Relaxed crystal structures

Ba2Ge5Si3O18 (P-6), relaxed in r2SCAN:
{"group": "P-6", "cell": {"a": 6.7, "c": 9.773}, "sites": [["Ba", "2g", 0, 0, 0.2534], ["Ge", "2h", "1/3", "2/3", 0.2581], ["Ge", "3j", 0.4494, 0.0246, 0], ["Si", "3k", 0.4571, 0.4151, 0.5], ["O", "3j", 0.3835, 0.2516, 0], ["O", "3k", 0.4106, 0.1481, 0.5], ["O", "6l", 0.0983, 0.6664, 0.3629], ["O", "6l", 0.1153, 0.4231, 0.1491]]}

Ba6NiGe14Si9O54 (P3), relaxed in r2SCAN:
{"group": "P3", "cell": {"a": 11.588, "c": 9.772}, "sites": [["Ni", "1a", 0, 0, 0.2561], ["Ge", "1a", 0, 0, 0.7405], ["Ge", "1b", "1/3", "2/3", 0.2592], ["Ge", "1b", "1/3", "2/3", 0.7435], ["Ge", "1c", "2/3", "1/3", 0.2585], ["Ge", "1c", "2/3", "1/3", 0.7407], ["Ba", "3d", -0.0001, 0.3312, 0.2541], ["Ba", "3d", 0.0001, 0.3335, 0.7472], ["Ge", "3d", 0.158, 0.1959, 0.0004], ["Ge", "3d", 0.493, 0.867, 0.0018], ["Ge", "3d", 0.8232, 0.5327, -0.0003], ["Si", "3d", 0.9595, 0.7938, 0.4983], ["Si", "3d", 0.2896, 0.4576, 0.5009], ["Si", "3d", 0.6249, 0.1237, 0.4991], ["O", "3d", 0.8748, 0.7059, -0.0009], ["O", "3d", 0.2107, 0.3697, 0.0043], ["O", "3d", 0.5465, 0.0403, 0], ["O", "3d", 0.8542, 0.6307, 0.4974], ["O", "3d", 0.184, 0.295, 0.5008], ["O", "3d", 0.5202, 0.9612, 0.5003], ["O", "3d", 0.9211, 0.0778, 0.3598], ["O", "3d", 0.2561, 0.746, 0.364], ["O", "3d", 0.5879, 0.4115, 0.3628], ["O", "3d", 0.9223, 0.0785, 0.6357], ["O", "3d", 0.2556, 0.7456, 0.6384], ["O", "3d", 0.5865, 0.41, 0.6365], ["O", "3d", 0.8492, 0.9107, 0.1488], ["O", "3d", 0.1792, 0.5772, 0.15], ["O", "3d", 0.513, 0.2429, 0.149], ["O", "3d", 0.8462, 0.9116, 0.8504], ["O", "3d", 0.1793, 0.5781, 0.8527], ["O", "3d", 0.5132, 0.2428, 0.8505]]}

Ba6Ge14OsSi9O54 (Pm), relaxed in r2SCAN:
{"group": "Pm", "cell": {"a": 11.649, "b": 9.799, "c": 11.572, "beta": 120.06}, "sites": [["Os", "1a", 0.1545, 0, 0.1717], ["Ge", "1a", 0.8002, 0, 0.9575], ["Ge", "1a", 0.0399, 0, 0.8431], ["Ge", "1a", 0.4922, 0, 0.8654], ["Ge", "1a", 0.1331, 0, 0.6269], ["Ge", "1a", 0.3596, 0, 0.4971], ["Ge", "1a", 0.8246, 0, 0.5341], ["Ge", "1a", 0.4737, 0, 0.2923], ["Ge", "1a", 0.712, 0, 0.1768], ["O", "1a", 0.8775, 0, 0.7081], ["O", "1a", 0.3063, 0, 0.1565], ["O", "1a", 0.8317, 0, 0.123], ["O", "1a", 0.1949, 0, 0.3641], ["O", "1a", 0.6272, 0, 0.8368], ["O", "1a", 0.1601, 0, 0.791], ["O", "1a", 0.5494, 0, 0.0401], ["O", "1a", 0.9602, 0, 0.5075], ["O", "1a", 0.4837, 0, 0.448], ["Si", "1b", 0.9577, 0.5, 0.7906], ["Si", "1b", 0.21, 0.5, 0.1656], ["Si", "1b", 0.8301, 0.5, 0.0421], ["Si", "1b", 0.2904, 0.5, 0.4573], ["Si", "1b", 0.5402, 0.5, 0.8314], ["Si", "1b", 0.1677, 0.5, 0.7097], ["Si", "1b", 0.6226, 0.5, 0.1238], ["Si", "1b", 0.8768, 0.5, 0.4999], ["Si", "1b", 0.501, 0.5, 0.3766], ["O", "1b", 0.8537, 0.5, 0.6283], ["O", "1b", 0.3722, 0.5, 0.2242], ["O", "1b", 0.773, 0.5, 0.1466], ["O", "1b", 0.1871, 0.5, 0.2943], ["O", "1b", 0.7022, 0.5, 0.8896], ["O", "1b", 0.1087, 0.5, 0.8136], ["O", "1b", 0.5179, 0.5, 0.9608], ["O", "1b", 0.0387, 0.5, 0.5576], ["O", "1b", 0.4418, 0.5, 0.4804], ["Ba", "2c", 0.0029, 0.2504, 0.3371], ["Ba", "2c", 0.6605, 0.25, 0.6648], ["Ba", "2c", 0.3351, 0.2517, 0.0014], ["Ge", "2c", -0.0026, 0.2629, 1.0003], ["Ge", "2c", 0.3324, 0.2575, 0.6658], ["Ge", "2c", 0.6689, 0.2592, 0.3345], ["O", "2c", 0.9185, 0.3644, 0.0777], ["O", "2c", 0.9218, 0.3625, 0.8423], ["O", "2c", 0.1559, 0.3646, 0.0757], ["O", "2c", 0.2555, 0.3631, 0.7456], ["O", "2c", 0.2542, 0.3636, 0.5099], ["O", "2c", 0.4885, 0.3626, 0.7437], ["O", "2c", 0.5892, 0.3634, 0.4126], ["O", "2c", 0.5884, 0.3631, 0.1769], ["O", "2c", 0.8241, 0.363, 0.4123], ["O", "2c", 0.8458, 0.15, 0.9116], ["O", "2c", 0.09, 0.1437, 0.9449], ["O", "2c", 0.0726, 0.1641, 0.163], ["O", "2c", 0.1779, 0.1494, 0.5796], ["O", "2c", 0.4164, 0.1463, 0.598], ["O", "2c", 0.3983, 0.1486, 0.821], ["O", "2c", 0.518, 0.1501, 0.2453], ["O", "2c", 0.7587, 0.149, 0.2706], ["O", "2c", 0.7309, 0.1485, 0.4885]]}

Ba6PdGe14Si9O54 (P3), relaxed in r2SCAN:
{"group": "P3", "cell": {"a": 11.627, "c": 9.803}, "sites": [["Pd", "1a", 0, 0, 0.2569], ["Ge", "1a", 0, 0, 0.7405], ["Ge", "1b", "1/3", "2/3", 0.2577], ["Ge", "1b", "1/3", "2/3", 0.7412], ["Ge", "1c", "2/3", "1/3", 0.2586], ["Ge", "1c", "2/3", "1/3", 0.742], ["Ba", "3d", -0.0002, 0.3351, 0.2538], ["Ba", "3d", -0.0002, 0.3328, 0.747], ["Ge", "3d", 0.1602, 0.2008, -0.0038], ["Ge", "3d", 0.4905, 0.8666, -0.0013], ["Ge", "3d", 0.8246, 0.5322, 0], ["Si", "3d", 0.957, 0.7884, 0.5021], ["Si", "3d", 0.2919, 0.4587, 0.4998], ["Si", "3d", 0.6225, 0.1244, 0.5013], ["O", "3d", 0.8774, 0.7051, -0.0024], ["O", "3d", 0.2133, 0.3737, -0.0056], ["O", "3d", 0.5444, 0.0398, 0.0003], ["O", "3d", 0.8529, 0.6263, 0.506], ["O", "3d", 0.1879, 0.2963, 0.5011], ["O", "3d", 0.5185, 0.962, 0.4999], ["O", "3d", 0.9168, 0.0845, 0.3632], ["O", "3d", 0.2542, 0.7438, 0.3627], ["O", "3d", 0.5881, 0.411, 0.3635], ["O", "3d", 0.9215, 0.0777, 0.6368], ["O", "3d", 0.2546, 0.744, 0.6365], ["O", "3d", 0.591, 0.414, 0.6372], ["O", "3d", 0.8385, 0.9062, 0.1461], ["O", "3d", 0.1799, 0.5775, 0.1481], ["O", "3d", 0.5132, 0.2444, 0.1491], ["O", "3d", 0.8467, 0.9106, 0.8496], ["O", "3d", 0.1797, 0.5761, 0.8504], ["O", "3d", 0.5133, 0.2448, 0.851]]}

Ba6Ge14Si9TeO54 (P3), relaxed in r2SCAN:
{"group": "P3", "cell": {"a": 11.712, "c": 9.77}, "sites": [["Te", "1a", 0, 0, 0.2602], ["Ge", "1a", 0, 0, 0.7291], ["Ge", "1b", "1/3", "2/3", 0.2574], ["Ge", "1b", "1/3", "2/3", 0.7385], ["Ge", "1c", "2/3", "1/3", 0.2626], ["Ge", "1c", "2/3", "1/3", 0.7473], ["Ba", "3d", -0.0002, 0.3429, 0.2495], ["Ba", "3d", -0.0012, 0.3312, 0.7449], ["Ge", "3d", 0.1616, 0.2037, -0.0113], ["Ge", "3d", 0.4896, 0.8654, -0.0033], ["Ge", "3d", 0.8268, 0.5326, 0.0035], ["Si", "3d", 0.9475, 0.7733, 0.5005], ["Si", "3d", 0.2967, 0.4596, 0.4993], ["Si", "3d", 0.6166, 0.1252, 0.5091], ["O", "3d", 0.8805, 0.705, -0.002], ["O", "3d", 0.2142, 0.3748, -0.0096], ["O", "3d", 0.5436, 0.0378, 0.004], ["O", "3d", 0.8507, 0.6154, 0.5303], ["O", "3d", 0.1976, 0.298, 0.4995], ["O", "3d", 0.5138, 0.9632, 0.5026], ["O", "3d", 0.896, 0.0995, 0.3541], ["O", "3d", 0.25, 0.7391, 0.3614], ["O", "3d", 0.5886, 0.4108, 0.3672], ["O", "3d", 0.927, 0.0816, 0.6252], ["O", "3d", 0.2528, 0.7419, 0.635], ["O", "3d", 0.601, 0.4228, 0.6421], ["O", "3d", 0.8425, 0.9051, 0.1356], ["O", "3d", 0.182, 0.5784, 0.1458], ["O", "3d", 0.5138, 0.2462, 0.1519], ["O", "3d", 0.8467, 0.9141, 0.8409], ["O", "3d", 0.1801, 0.5755, 0.8485], ["O", "3d", 0.5134, 0.2475, 0.8549]]}

Ba6PbGe14Si9O54 (Pm), relaxed in r2SCAN:
{"group": "Pm", "cell": {"a": 11.708, "b": 9.824, "c": 11.557, "beta": 119.7}, "sites": [["Pb", "1a", 0.1553, 0, 0.1707], ["Ge", "1a", 0.7959, 0, 0.9531], ["Ge", "1a", 0.0403, 0, 0.8427], ["Ge", "1a", 0.4915, 0, 0.8673], ["Ge", "1a", 0.1343, 0, 0.6267], ["Ge", "1a", 0.3722, 0, 0.5072], ["Ge", "1a", 0.8266, 0, 0.5337], ["Ge", "1a", 0.4775, 0, 0.2916], ["Ge", "1a", 0.712, 0, 0.1765], ["O", "1a", 0.8807, 0, 0.7079], ["O", "1a", 0.3173, 0, 0.1482], ["O", "1a", 0.8266, 0, 0.1179], ["O", "1a", 0.2118, 0, 0.376], ["O", "1a", 0.6242, 0, 0.8357], ["O", "1a", 0.16, 0, 0.7908], ["O", "1a", 0.5494, 0, 0.0421], ["O", "1a", 0.9626, 0, 0.5076], ["O", "1a", 0.4889, 0, 0.4489], ["Si", "1b", 0.9582, 0.5, 0.7903], ["Si", "1b", 0.2088, 0.5, 0.1654], ["Si", "1b", 0.8242, 0.5, 0.0378], ["Si", "1b", 0.2913, 0.5, 0.4583], ["Si", "1b", 0.5374, 0.5, 0.8314], ["Si", "1b", 0.1674, 0.5, 0.7095], ["Si", "1b", 0.6213, 0.5, 0.1239], ["Si", "1b", 0.8777, 0.5, 0.5003], ["Si", "1b", 0.5004, 0.5, 0.3755], ["O", "1b", 0.8544, 0.5, 0.6286], ["O", "1b", 0.3707, 0.5, 0.2239], ["O", "1b", 0.7697, 0.5, 0.1443], ["O", "1b", 0.1876, 0.5, 0.2958], ["O", "1b", 0.6976, 0.5, 0.8861], ["O", "1b", 0.1076, 0.5, 0.8127], ["O", "1b", 0.5164, 0.5, 0.9617], ["O", "1b", 0.0387, 0.5, 0.5575], ["O", "1b", 0.4412, 0.5, 0.4796], ["Ba", "2c", 0.0022, 0.2542, 0.339], ["Ba", "2c", 0.6617, 0.2537, 0.6654], ["Ba", "2c", 0.3368, 0.2499, 0.0052], ["Ge", "2c", 0.9933, 0.2643, 0.9991], ["Ge", "2c", 0.333, 0.2575, 0.6677], ["Ge", "2c", 0.6709, 0.2596, 0.3356], ["O", "2c", 0.9115, 0.3658, 0.0718], ["O", "2c", 0.9224, 0.3623, 0.8413], ["O", "2c", 0.1537, 0.3646, 0.0761], ["O", "2c", 0.2544, 0.3632, 0.7457], ["O", "2c", 0.2563, 0.3632, 0.5113], ["O", "2c", 0.4867, 0.3629, 0.7447], ["O", "2c", 0.5893, 0.3642, 0.4123], ["O", "2c", 0.5893, 0.3631, 0.1782], ["O", "2c", 0.8247, 0.3637, 0.4124], ["O", "2c", 0.8434, 0.1486, 0.9063], ["O", "2c", 0.0895, 0.1414, 0.9486], ["O", "2c", 0.0517, 0.1687, 0.1558], ["O", "2c", 0.1803, 0.1494, 0.5808], ["O", "2c", 0.4223, 0.148, 0.6035], ["O", "2c", 0.3976, 0.1482, 0.8226], ["O", "2c", 0.5226, 0.1512, 0.2486], ["O", "2c", 0.7597, 0.1487, 0.2709], ["O", "2c", 0.7346, 0.1493, 0.4903]]}

Ba2Ge4MoSi3O18 (Pm), relaxed in r2SCAN:
{"group": "Pm", "cell": {"a": 6.714, "b": 9.853, "c": 6.627, "beta": 118.06}, "sites": [["Mo", "1a", 0.4724, 0, 0.9832], ["Ge", "1a", 0.99, 0, 0.433], ["Ge", "1a", 0.5724, 0, 0.5406], ["O", "1a", 0.7946, 0, 0.1373], ["O", "1a", 0.4006, 0, 0.2484], ["O", "1a", 0.867, 0, 0.6169], ["Si", "1b", 0.4571, 0.5, 0.4131], ["Si", "1b", 0.5863, 0.5, 0.038], ["Si", "1b", 0.9504, 0.5, 0.5349], ["O", "1b", 0.4129, 0.5, 0.147], ["O", "1b", 0.8488, 0.5, 0.2535], ["O", "1b", 0.73, 0.5, 0.5812], ["Ba", "2c", -0.0041, 0.247, 0.0053], ["Ge", "2c", 0.3277, 0.2633, 0.6664], ["O", "2c", 0.0896, 0.3656, 0.6594], ["O", "2c", 0.3378, 0.3623, 0.4328], ["O", "2c", 0.5655, 0.364, 0.8953], ["O", "2c", 0.1238, 0.1506, 0.4321], ["O", "2c", 0.565, 0.1377, 0.707], ["O", "2c", 0.3032, 0.1607, 0.8926]]}

Ba8Ge19WSi12O72 (Pm), relaxed in r2SCAN:
{"group": "Pm", "cell": {"a": 13.407, "b": 9.844, "c": 13.294, "beta": 119.95}, "sites": [["W", "1a", 0.223, 0, 0.4716], ["Ge", "1a", 0.2235, 0, 0.01], ["Ge", "1a", 0.7371, 0, 0.0214], ["Ge", "1a", 0.7228, 0, 0.5122], ["Ge", "1a", 0.4859, 0, 0.2135], ["Ge", "1a", 0.0143, 0, 0.2402], ["Ge", "1a", 0.4904, 0, 0.7098], ["Ge", "1a", 0.9873, 0, 0.7121], ["Ge", "1a", 0.2836, 0, 0.2755], ["Ge", "1a", 0.7909, 0, 0.2788], ["Ge", "1a", 0.2821, 0, 0.7605], ["Ge", "1a", 0.7896, 0, 0.7779], ["O", "1a", 0.1898, 0, 0.1262], ["O", "1a", 0.6938, 0, 0.129], ["O", "1a", 0.1952, 0, 0.6091], ["O", "1a", 0.6922, 0, 0.628], ["O", "1a", 0.3727, 0, 0.0661], ["O", "1a", 0.8867, 0, 0.0854], ["O", "1a", 0.3905, 0, 0.5577], ["O", "1a", 0.8721, 0, 0.5654], ["O", "1a", 0.4286, 0, 0.3089], ["O", "1a", 0.9398, 0, 0.3225], ["O", "1a", 0.4319, 0, 0.8021], ["O", "1a", 0.9359, 0, 0.8106], ["Si", "1b", 0.2313, 0.5, 0.2067], ["Si", "1b", 0.7218, 0.5, 0.2048], ["Si", "1b", 0.2286, 0.5, 0.7065], ["Si", "1b", 0.7303, 0.5, 0.7102], ["Si", "1b", 0.2946, 0.5, 0.0189], ["Si", "1b", 0.7907, 0.5, 0.0205], ["Si", "1b", 0.2941, 0.5, 0.5208], ["Si", "1b", 0.7911, 0.5, 0.5205], ["Si", "1b", 0.48, 0.5, 0.272], ["Si", "1b", 0.9709, 0.5, 0.2709], ["Si", "1b", 0.4806, 0.5, 0.7731], ["Si", "1b", 0.9806, 0.5, 0.772], ["O", "1b", 0.2076, 0.5, 0.0728], ["O", "1b", 0.7023, 0.5, 0.0719], ["O", "1b", 0.207, 0.5, 0.573], ["O", "1b", 0.7051, 0.5, 0.5751], ["O", "1b", 0.427, 0.5, 0.131], ["O", "1b", 0.9236, 0.5, 0.1317], ["O", "1b", 0.4279, 0.5, 0.6311], ["O", "1b", 0.9252, 0.5, 0.6302], ["O", "1b", 0.3701, 0.5, 0.2957], ["O", "1b", 0.8616, 0.5, 0.294], ["O", "1b", 0.3689, 0.5, 0.7941], ["O", "1b", 0.8707, 0.5, 0.7965], ["Ba", "2c", -0.0024, 0.2511, -0.0007], ["Ba", "2c", 0.4988, 0.244, -0.0039], ["Ba", "2c", -0.0055, 0.2511, 0.5004], ["Ba", "2c", 0.5029, 0.2542, 0.5056], ["Ge", "2c", 0.1585, 0.27, 0.3307], ["Ge", "2c", 0.6641, 0.258, 0.3328], ["Ge", "2c", 0.1675, 0.2578, 0.8314], ["Ge", "2c", 0.6688, 0.257, 0.8367], ["O", "2c", 0.0442, 0.3677, 0.3349], ["O", "2c", 0.5485, 0.3632, 0.3348], ["O", "2c", 0.0507, 0.3632, 0.8328], ["O", "2c", 0.5502, 0.363, 0.8348], ["O", "2c", 0.1708, 0.363, 0.2162], ["O", "2c", 0.6614, 0.3628, 0.2134], ["O", "2c", 0.166, 0.3638, 0.7138], ["O", "2c", 0.6687, 0.3632, 0.7182], ["O", "2c", 0.2838, 0.3652, 0.4476], ["O", "2c", 0.7813, 0.3631, 0.4502], ["O", "2c", 0.2857, 0.3625, 0.949], ["O", "2c", 0.7848, 0.3636, 0.9514], ["O", "2c", 0.0515, 0.1638, 0.21], ["O", "2c", 0.5528, 0.1496, 0.2117], ["O", "2c", 0.0562, 0.1484, 0.7102], ["O", "2c", 0.5609, 0.1501, 0.7144], ["O", "2c", 0.2759, 0.1311, 0.3613], ["O", "2c", 0.7846, 0.1491, 0.3459], ["O", "2c", 0.2846, 0.1456, 0.8381], ["O", "2c", 0.7908, 0.1489, 0.848], ["O", "2c", 0.1554, 0.15, 0.943], ["O", "2c", 0.6512, 0.1483, 0.4428], ["O", "2c", 0.1557, 0.168, 0.4522], ["O", "2c", 0.6606, 0.1464, 0.9472]]}
